Relaxed point defects in AlBe2Te2Sb (Cc)

Each is one defect in a periodic cell, named by the atoms that it adds and removes. Nearby atoms may have rearranged, and its site needn't be the most stable one. Unless it was free, the lattice is the bulk crystal's, which may come from another functional.

Mg in place of one Al atom (Al15Be32MgSb16Te32, charge -1), relaxed in r2SCAN+rVV10:
96
Lattice="-14.2378 0 -0.0112 -7.1189 12.3415 -0.0056 4.7421 0 -13.4482" pbc="T T T"
Mg -9.514 1.029 -13.419
Be -5.916 3.03 -13.424
Be 1.19 3.075 -13.422
Be -2.372 5.138 -13.438
Be -9.505 5.156 -13.43
Be -9.488 9.214 -13.441
Be -2.4 9.192 -13.429
Be -13.018 11.328 -13.438
Be -5.92 11.284 -13.434
Sb -7.184 4.975 -12.712
Sb -0.074 5.002 -12.703
Sb -3.648 11.087 -12.702
Sb -10.713 11.154 -12.714
Te 0.121 1.009 -12.558
Te -3.589 3.202 -12.562
Te -10.585 7.204 -12.563
Te -3.465 7.152 -12.554
Te -14.296 9.388 -12.577
Te -7.181 9.36 -12.566
Te -6.929 1.006 -12.537
Te -10.774 3.294 -12.535
Be -7.081 1.028 -10.095
Be 0.018 1.029 -10.083
Be -3.551 3.121 -10.078
Be -10.697 3.152 -10.094
Al -7.146 5.158 -10.111
Al -0.024 5.172 -10.102
Be -10.678 7.213 -10.085
Be -3.559 7.195 -10.077
Be -14.246 9.302 -10.093
Be -7.118 9.284 -10.081
Al -10.693 11.339 -10.114
Al -3.598 11.313 -10.14
Sb 2.326 1.184 -9.355
Sb -4.79 1.186 -9.331
Sb -8.369 7.351 -9.344
Sb -1.25 7.361 -9.341
Te -8.359 2.964 -9.214
Te -1.227 2.971 -9.202
Te -11.77 5.185 -9.191
Te -4.646 5.154 -9.195
Te -4.798 9.128 -9.19
Te -11.919 9.154 -9.205
Te -15.331 11.338 -9.22
Te -8.194 11.331 -9.204
Al -11.891 1.003 -6.764
Al -15.45 7.182 -6.751
Al -4.762 1.007 -6.739
Be -8.309 3.046 -6.73
Be -1.185 3.051 -6.719
Be -4.738 5.138 -6.716
Be -11.858 5.157 -6.728
Al -8.331 7.181 -6.743
Be -11.868 9.224 -6.72
Be -4.749 9.202 -6.721
Be -15.417 11.318 -6.743
Be -8.286 11.312 -6.726
Sb -9.549 4.989 -5.985
Sb -2.43 4.989 -5.976
Sb -5.978 11.145 -5.992
Sb -13.113 11.162 -5.987
Te -13.093 3.215 -5.876
Te -16.66 9.38 -5.853
Te -9.394 1.01 -5.843
Te -2.27 1.009 -5.847
Te -5.983 3.203 -5.839
Te -12.954 7.188 -5.834
Te -5.834 7.172 -5.828
Te -9.542 9.38 -5.844
Be -9.484 1.029 -3.357
Be -2.336 1.035 -3.374
Be -13.061 3.112 -3.394
Al -9.519 5.153 -3.38
Al -2.392 5.161 -3.37
Be -13.046 7.2 -3.353
Be -16.618 9.305 -3.362
Be -9.489 9.296 -3.352
Al -13.06 11.336 -3.383
Al -5.974 11.372 -3.393
Be -5.925 3.124 -3.349
Be -5.928 7.209 -3.348
Sb -7.173 1.183 -2.617
Sb -0.058 1.205 -2.65
Sb -10.734 7.353 -2.619
Sb -3.616 7.357 -2.615
Te -10.736 2.963 -2.477
Te -3.603 2.965 -2.471
Te -14.13 5.161 -2.476
Te -7.017 5.163 -2.473
Te -14.289 9.144 -2.483
Te -7.166 9.149 -2.478
Te -17.704 11.339 -2.483
Te -10.563 11.34 -2.475
Al -7.12 1.007 -0.013
Al -17.827 7.193 -0.02
Al -10.703 7.168 -0.014
